Relaxed point defects in NbSiO4 (I41/a)

Each is one defect in a periodic cell, named by the atoms that it adds and removes. Nearby atoms may have rearranged, and its site needn't be the most stable one. Unless it was free, the lattice is the bulk crystal's, which may come from another functional.

One Si vacancy (Nb18O72Si17, net moment 4 μB), relaxed in r2SCAN:
107
Lattice="0 0 10.1396 7.0896 7.0896 -5.0698 -7.0896 7.0896 5.0698" pbc="T T T"
O 5.42 7.131 -2.974
O 3.059 7.182 -2.091
Nb 4.713 8.295 -1.259
Si 2.337 10.656 -1.293
Si 2.386 5.935 -1.243
O 3.63 5.193 -0.478
O 1.107 1.883 -0.45
O 1.137 6.629 -0.41
O 5.844 6.646 -0.438
O 3.527 9.917 -0.437
O 1.091 11.329 -0.445
O 1.135 4.254 0.432
O 1.121 8.969 0.436
O 3.591 7.489 0.469
Nb 0.001 1.182 1.267
Si 2.382 3.566 1.266
Nb 0.007 5.912 1.271
Nb 4.844 5.972 1.325
Si 2.358 8.261 1.268
Nb -0.004 10.63 1.271
O 1.672 2.321 2.095
O -1.66 4.796 2.098
O 3.113 4.835 2.052
O 6.306 6.751 2.06
O 1.654 7.042 2.126
O -1.651 9.501 2.126
O 3.111 9.517 2.06
O 1.663 11.746 2.098
O -0.7 2.288 2.984
O -4.01 4.81 3.012
O 0.725 4.778 2.971
O -0.718 7.038 2.959
O 4.023 7.055 2.985
O -4.021 9.487 2.985
O 0.72 9.505 2.959
O -0.722 11.765 2.971
Si 0.029 3.522 3.797
Nb -2.366 5.889 3.801
Nb 2.384 5.904 3.803
Si -4.749 8.243 3.807
Si 0.001 8.271 3.802
Si 4.751 8.299 3.807
Nb -2.381 10.639 3.803
Nb 2.369 10.653 3.801
Si -0.027 13.021 3.797
O 1.249 2.807 4.631
O -1.215 4.249 4.618
O 3.462 4.26 4.591
O -3.492 7.548 4.632
O 1.234 7.552 4.645
O 5.985 7.57 4.62
O -1.232 8.99 4.645
O 3.495 8.995 4.633
O 1.217 12.293 4.618
O -1.519 1.967 5.545
O 1.247 5.161 5.544
O -5.949 6.601 5.508
O -1.228 6.619 5.477
O 3.476 6.61 5.506
O -3.474 9.933 5.506
O 1.231 9.924 5.477
O -1.244 11.381 5.544
O -3.436 5.159 5.551
Nb -2.298 3.428 6.279
Si -4.704 5.89 6.338
Si -0.008 5.915 6.336
Si 4.71 5.887 6.336
Nb -2.358 8.266 6.333
Nb 2.36 8.277 6.333
Si 0.011 10.628 6.336
Nb 2.248 3.481 6.395
O 0.786 2.702 7.129
O 3.979 4.618 7.122
O -0.781 4.682 7.135
O 0.784 11.861 7.135
O -4.016 7.137 7.171
O 0.699 7.151 7.168
O -0.697 9.391 7.168
O 4.019 9.405 7.172
O -1.624 2.429 8.042
O 1.648 4.745 8.041
O -1.641 7.136 8.014
O -3.056 9.361 8.049
O 1.644 9.407 8.014
O -1.645 11.797 8.041
O -3.077 4.643 8.082
O -6.387 7.165 8.053
Si -2.335 5.886 8.847
Nb 0.025 3.56 8.863
Nb -4.711 8.248 8.881
Nb 0.001 8.271 8.872
Si -2.384 10.607 8.896
Nb -0.022 12.983 8.862
O -1.088 5.214 9.695
O -3.525 6.625 9.702
O -1.135 9.914 9.73
O -1.138 2.852 10.578
O -3.651 4.294 10.621
O -5.568 7.486 10.614
O -1.119 7.573 10.575
O -3.588 9.054 10.609
O -1.132 12.289 10.572
Nb -4.79 6.024 11.348
Si -2.383 3.562 11.408
Si -2.355 8.281 11.407
O -3.109 7.026 12.199
O -5.463 7.024 13.112
